Relaxed structures: R3m KBrO3(11-20) on P-3m1 CaMg2As2(10-11)

4 cells of KBrO3(11-20) on 3 of CaMg2As2(10-11), with [1-10-1] along [2-1-1-3]; the film is strained by +0.3% and −4.3% in the plane and +1.4% along its normal. The learned potential PET-MAD placed the film on the substrate, for up to three pairs of terminations. DFT then relaxed up to 6 Å on each side of the interface, with the rest of the substrate held and the rest of the film rigid, and the same atoms of each slab alone.

The interface (36 As, 28 Br, 18 Ca, 28 K, 36 Mg and 84 O atoms), relaxed in r2SCAN+rVV10:
230
Lattice="2.1677 8.031 0 -13.0063 0 0 0 0 53.76" pbc="T T F"
Mg -10.84 3.81 6.721
Mg -6.505 3.81 6.721
Mg -2.169 3.81 6.721
As -8.672 5.143 7.153
As -4.336 5.143 7.153
As -0.001 5.143 7.153
Ca -10.839 7.335 7.52
Ca -6.504 7.335 7.52
Ca -2.168 7.335 7.52
As -10.84 1.392 7.699
As -6.505 1.392 7.699
As -2.17 1.392 7.699
Mg -8.672 2.651 8.516
Mg -4.337 2.651 8.516
Mg -0.001 2.651 8.516
Mg -8.672 5.541 9.772
Mg -4.336 5.541 9.772
Mg -0.001 5.541 9.772
As -10.84 6.877 10.498
As -6.505 6.877 10.498
As -2.169 6.877 10.498
Ca -10.839 1.017 10.781
Ca -6.503 1.017 10.781
Ca -2.168 1.017 10.781
As -8.672 3.16 11.095
As -4.336 3.16 11.095
As -0.001 3.16 11.095
Mg -10.839 4.477 11.781
Mg -6.503 4.477 11.781
Mg -2.168 4.477 11.781
Mg -10.839 7.329 13.104
Mg -6.503 7.329 13.104
Mg -2.168 7.329 13.104
As -10.839 0.606 13.828
As -6.503 0.606 13.828
As -2.168 0.606 13.828
Ca -8.671 2.765 14.102
Ca -4.335 2.765 14.102
Ca 0 2.765 14.102
As -10.839 4.924 14.376
As -6.503 4.924 14.376
As -2.168 4.924 14.376
Mg -8.671 6.232 15.1
Mg -4.335 6.232 15.1
Mg 0 6.232 15.1
Mg -10.839 1.053 16.423
Mg -6.503 1.053 16.423
Mg -2.168 1.053 16.423
As -8.671 2.362 17.147
As -4.335 2.362 17.147
As 0 2.362 17.147
Ca -10.839 4.52 17.421
Ca -6.503 4.52 17.421
Ca -2.168 4.52 17.421
As -8.671 6.679 17.695
As -4.335 6.679 17.695
As 0 6.679 17.695
Mg -10.839 7.988 18.419
Mg -6.503 7.988 18.419
Mg -2.168 7.988 18.419
Mg -8.671 2.808 19.742
Mg -4.335 2.808 19.742
Mg 0 2.808 19.742
As -2.179 4.142 20.416
As -10.844 4.108 20.48
As -6.491 4.127 20.484
Ca -4.356 6.305 20.748
Ca 0.015 6.275 20.742
Ca -8.669 6.274 20.78
As -4.349 0.387 21.005
As 0.014 0.41 21.032
As -8.672 0.428 21.077
Mg -2.181 1.709 21.634
Mg -10.85 1.741 21.834
Mg -6.482 1.736 21.796
Mg -2.201 4.693 22.964
Mg -10.839 4.638 23.067
Mg -6.457 4.643 23.082
As -8.692 5.885 23.809
As -0.013 5.921 23.806
As -4.31 5.969 23.958
Ca -4.274 0.012 24.067
Ca -0.086 0.007 24.106
As -2.194 2.216 24.157
Ca -6.578 7.937 24.169
As -6.382 2.17 24.426
As -10.879 2.185 24.552
Mg -0.082 3.556 24.846
Mg -8.597 3.484 24.888
Mg -4.224 3.574 24.97
O -0.931 0.355 26.488
O -1.479 8.004 26.504
O -6.753 7.257 26.573
O -8.05 3.191 26.838
O -0.727 3.948 26.801
Br -2.422 1.044 26.937
O -3.385 3.999 27.06
Br -2.029 5 27.092
O -9.018 6.059 27.412
K -6.746 0.638 27.614
Br -8.09 7.417 27.58
K 1.214 6.181 27.804
K -5.997 4.755 27.879
K -12.431 2.054 28.003
Br -9.248 3.442 28.005
O -9.778 1.907 28.324
O -2.308 0.74 28.618
O -1.755 5.314 28.691
O -7.379 7.21 29.073
O -8.317 3.78 29.327
O -5.355 2.262 29.537
O -4.305 6.336 29.538
O -11.38 4.215 29.556
O -10.231 7.98 29.61
K -3.075 3.547 30.736
K -1.949 7.568 30.665
Br -0.498 0.306 30.805
O -7.277 1.009 30.779
Br -6.439 2.444 30.798
O -0.232 2.921 30.831
Br 0.561 4.381 30.831
O -6.164 5.009 30.804
Br -5.372 6.47 30.811
K -10.024 1.474 30.938
K -9.006 5.69 30.926
O 0.794 6.934 30.95
O -12.521 0.318 32.154
O -5.476 2.326 32.154
O -11.437 4.333 32.154
O -4.392 6.341 32.154
O -2.496 1.322 32.497
O -8.458 3.329 32.497
O -1.413 5.337 32.497
O -7.374 7.345 32.497
K -7.129 0.489 33.826
Br -3.515 1.367 33.823
O -10.163 1.869 33.824
K -0.084 2.497 33.826
Br -9.476 3.375 33.823
O -3.118 3.877 33.824
K -6.045 4.505 33.826
Br -2.431 5.383 33.823
O -9.079 5.884 33.824
K 1 6.512 33.826
Br -8.392 7.391 33.823
O -2.034 7.892 33.824
O -2.495 1.322 35.148
O -8.456 3.329 35.148
O -1.411 5.337 35.148
O -7.372 7.345 35.148
O -12.522 0.318 35.491
O -5.477 2.326 35.491
O -11.438 4.333 35.491
O -4.393 6.341 35.491
Br -0.534 0.363 36.817
O -7.182 0.865 36.818
K -10.11 1.493 36.82
Br -6.496 2.371 36.817
O -0.137 2.873 36.818
K -3.065 3.501 36.82
Br 0.55 4.379 36.817
O -6.098 4.88 36.818
K -9.026 5.509 36.82
Br -5.412 6.387 36.817
O 0.947 6.888 36.818
K -1.981 7.516 36.82
O -12.521 0.318 38.142
O -5.476 2.326 38.142
O -11.437 4.333 38.142
O -4.392 6.341 38.142
O -2.496 1.322 38.485
O -8.458 3.329 38.485
O -1.413 5.337 38.485
O -7.374 7.345 38.485
K -7.129 0.489 39.814
Br -3.515 1.367 39.811
O -10.163 1.869 39.812
K -0.084 2.497 39.814
Br -9.476 3.375 39.811
O -3.118 3.877 39.812
K -6.045 4.505 39.814
Br -2.431 5.383 39.811
O -9.079 5.884 39.812
K 1 6.512 39.814
Br -8.392 7.391 39.811
O -2.034 7.892 39.812
O -2.495 1.322 41.136
O -8.456 3.329 41.136
O -1.411 5.337 41.136
O -7.372 7.345 41.136
O -12.522 0.318 41.479
O -5.477 2.326 41.479
O -11.438 4.333 41.479
O -4.393 6.341 41.479
Br -0.514 0.415 42.809
O -7.288 0.971 42.807
Br -6.475 2.423 42.809
O -0.243 2.979 42.807
Br 0.57 4.431 42.809
O -6.204 4.987 42.807
Br -5.391 6.438 42.809
O 0.841 6.995 42.807
K -10.088 1.544 42.869
K -3.043 3.551 42.869
K -9.004 5.559 42.869
K -1.959 7.567 42.869
O -12.464 0.245 44.092
O -5.419 2.252 44.092
O -11.38 4.26 44.092
O -4.335 6.268 44.092
O -2.522 1.358 44.496
O -8.483 3.366 44.496
O -1.438 5.374 44.496
O -7.399 7.381 44.496
K -6.966 0.429 45.695
K 0.079 2.437 45.695
K -5.882 4.445 45.695
K 1.163 6.453 45.695
O -10.189 1.984 45.942
O -3.144 3.992 45.942
O -9.105 6 45.942
O -2.06 8.007 45.942
Br -3.173 1.258 46.029
Br -9.134 3.266 46.029
Br -2.089 5.273 46.029
Br -8.051 7.281 46.029
O -1.88 0.729 46.926
O -7.841 2.737 46.926
O -0.796 4.744 46.926
O -6.757 6.752 46.926

The strained slab of R3m KBrO3(11-20) alone (28 Br, 28 K and 84 O atoms), relaxed in r2SCAN+rVV10:
140
Lattice="2.1677 8.031 0 -13.0063 0 0 0 0 33.6" pbc="T T F"
O -1.889 0.73 6.72
O -7.851 2.745 6.719
O -0.804 4.746 6.718
O -6.767 6.762 6.718
Br -3.183 1.22 7.629
Br -9.145 3.228 7.63
Br -2.098 5.235 7.627
Br -8.062 7.244 7.63
O -10.168 1.921 7.702
O -3.127 3.932 7.698
O -9.084 5.937 7.701
O -2.041 7.947 7.706
K -6.964 0.407 7.937
K 0.083 2.411 7.936
K -5.881 4.424 7.936
K 1.167 6.426 7.936
O -2.519 1.314 9.156
O -8.482 3.318 9.157
O -1.437 5.325 9.155
O -7.398 7.332 9.157
O -12.47 0.212 9.523
O -5.425 2.223 9.523
O -11.386 4.227 9.523
O -4.342 6.236 9.523
Br -0.515 0.375 10.811
O -7.28 0.928 10.809
K -10.098 1.513 10.775
Br -6.476 2.384 10.811
O -0.236 2.935 10.81
K -3.054 3.522 10.774
Br 0.569 4.391 10.811
O -6.198 4.943 10.81
K -9.015 5.529 10.775
Br -5.393 6.399 10.811
O 0.848 6.95 10.809
K -1.97 7.537 10.773
O -12.518 0.278 12.137
O -5.473 2.286 12.137
O -11.434 4.293 12.137
O -4.389 6.301 12.137
O -2.494 1.282 12.48
O -8.455 3.289 12.48
O -1.41 5.297 12.48
O -7.371 7.305 12.48
K -7.127 0.449 13.809
Br -3.512 1.327 13.806
O -10.16 1.829 13.807
K -0.081 2.457 13.809
Br -9.473 3.335 13.806
O -3.115 3.836 13.807
K -6.043 4.465 13.809
Br -2.428 5.343 13.806
O -9.076 5.844 13.807
K 1.002 6.472 13.809
Br -8.39 7.351 13.806
O -2.031 7.852 13.807
O -2.492 1.282 15.131
O -8.454 3.289 15.131
O -1.409 5.297 15.131
O -7.37 7.305 15.131
O -12.52 0.278 15.474
O -5.474 2.286 15.474
O -11.436 4.293 15.474
O -4.391 6.301 15.474
Br -0.532 0.323 16.8
O -7.18 0.825 16.801
K -10.107 1.453 16.803
Br -6.493 2.331 16.8
O -0.134 2.833 16.801
K -3.062 3.461 16.803
Br 0.552 4.339 16.8
O -6.096 4.84 16.801
K -9.023 5.468 16.803
Br -5.409 6.347 16.8
O 0.949 6.848 16.801
K -1.978 7.476 16.803
O -12.518 0.278 18.125
O -5.473 2.286 18.125
O -11.434 4.293 18.125
O -4.389 6.301 18.125
O -2.494 1.282 18.468
O -8.455 3.289 18.468
O -1.41 5.297 18.468
O -7.371 7.305 18.468
K -7.127 0.449 19.797
Br -3.512 1.327 19.794
O -10.16 1.829 19.795
K -0.081 2.457 19.797
Br -9.473 3.335 19.794
O -3.115 3.836 19.795
K -6.043 4.465 19.797
Br -2.428 5.343 19.794
O -9.076 5.844 19.795
K 1.002 6.472 19.797
Br -8.39 7.351 19.794
O -2.031 7.852 19.795
O -2.492 1.282 21.119
O -8.454 3.289 21.119
O -1.409 5.297 21.119
O -7.37 7.305 21.119
O -12.52 0.278 21.462
O -5.474 2.286 21.462
O -11.436 4.293 21.462
O -4.391 6.301 21.462
Br -0.511 0.375 22.792
O -7.285 0.931 22.79
Br -6.472 2.383 22.792
O -0.24 2.939 22.79
Br 0.573 4.39 22.792
O -6.201 4.947 22.79
Br -5.388 6.398 22.792
O 0.844 6.955 22.79
K -10.085 1.503 22.851
K -3.04 3.511 22.851
K -9.001 5.519 22.851
K -1.956 7.527 22.851
O -12.461 0.204 24.075
O -5.416 2.212 24.075
O -11.378 4.22 24.075
O -4.332 6.228 24.075
O -2.519 1.318 24.479
O -8.48 3.326 24.479
O -1.435 5.333 24.479
O -7.396 7.341 24.479
K -6.964 0.389 25.678
K 0.082 2.397 25.678
K -5.88 4.405 25.678
K 1.165 6.412 25.678
O -10.187 1.944 25.925
O -3.141 3.952 25.925
O -9.103 5.96 25.925
O -2.057 7.967 25.925
Br -3.171 1.218 26.012
Br -9.132 3.226 26.012
Br -2.087 5.233 26.012
Br -8.048 7.241 26.012
O -1.877 0.689 26.909
O -7.838 2.697 26.909
O -0.793 4.704 26.909
O -6.755 6.712 26.909
